Relaxed crystal structures

TaNb2Au2C2 (R-3m), relaxed in r2SCAN:
{"group": "R-3m", "cell": {"a": 3.199, "c": 34.124}, "sites": [["Ta", "3a", 0, 0, 0], ["C", "6c", 0, 0, 0.2949], ["Nb", "6c", 0, 0, 0.4044], ["Au", "6c", 0, 0, 0.1347]]}

TaNbAuC (R-3m), relaxed in r2SCAN:
{"group": "R-3m", "cell": {"a": 3.139, "c": 42.014}, "sites": [["Ta", "6c", 0, 0, 0.3038], ["C", "6c", 0, 0, 0.0583], ["Nb", "6c", 0, 0, 0.4211], ["Au", "6c", 0, 0, 0.1934]]}

TaNb2AuC2S (P3m1), relaxed in r2SCAN:
{"group": "P3m1", "cell": {"a": 3.192, "c": 11.357}, "sites": [["Ta", "1a", 0, 0, 0], ["C", "1b", "1/3", "2/3", 0.1149], ["Nb", "1c", "2/3", "1/3", 0.217], ["Au", "1a", 0, 0, 0.4104], ["S", "1a", 0, 0, 0.632], ["Nb", "1b", "1/3", "2/3", 0.7767], ["C", "1c", "2/3", "1/3", 0.8887]]}

Ta2Nb2C3As2 (R-3m), relaxed in r2SCAN:
{"group": "R-3m", "cell": {"a": 3.248, "c": 40.331}, "sites": [["C", "3a", 0, 0, 0], ["Ta", "6c", 0, 0, 0.366], ["C", "6c", 0, 0, 0.2708], ["Nb", "6c", 0, 0, 0.0924], ["As", "6c", 0, 0, 0.4702]]}

TaNb2AuC2S (R3m), relaxed in r2SCAN:
{"group": "R3m", "cell": {"a": 3.176, "c": 34.162}, "sites": [["Ta", "3a", 0, 0, 0], ["C", "3a", 0, 0, 0.7041], ["Nb", "3a", 0, 0, 0.4055], ["Au", "3a", 0, 0, 0.1365], ["S", "3a", 0, 0, 0.2095], ["Nb", "3a", 0, 0, 0.591], ["C", "3a", 0, 0, 0.2956]]}

TaNb2AuC2S (R3m), relaxed in PBEsol:
{"group": "R3m", "cell": {"a": 3.133, "c": 34.092}, "sites": [["Ta", "3a", 0, 0, 0], ["C", "3a", 0, 0, 0.3715], ["Nb", "3a", 0, 0, 0.7405], ["Au", "3a", 0, 0, 0.4711], ["S", "3a", 0, 0, 0.5432], ["Nb", "3a", 0, 0, 0.2582], ["C", "3a", 0, 0, 0.6292]]}

TaNb2AuC2S (P-6m2), relaxed in r2SCAN:
{"group": "P-6m2", "cell": {"a": 3.155, "c": 22.947}, "sites": [["Nb", "1a", 0, 0, 0], ["C", "2h", "1/3", "2/3", 0.0595], ["Ta", "2i", "2/3", "1/3", 0.1141], ["C", "2g", 0, 0, 0.1709], ["Nb", "2h", "1/3", "2/3", 0.2248], ["Au", "2g", 0, 0, 0.3204], ["S", "2g", 0, 0, 0.4293], ["Nb", "1d", "1/3", "2/3", 0.5]]}
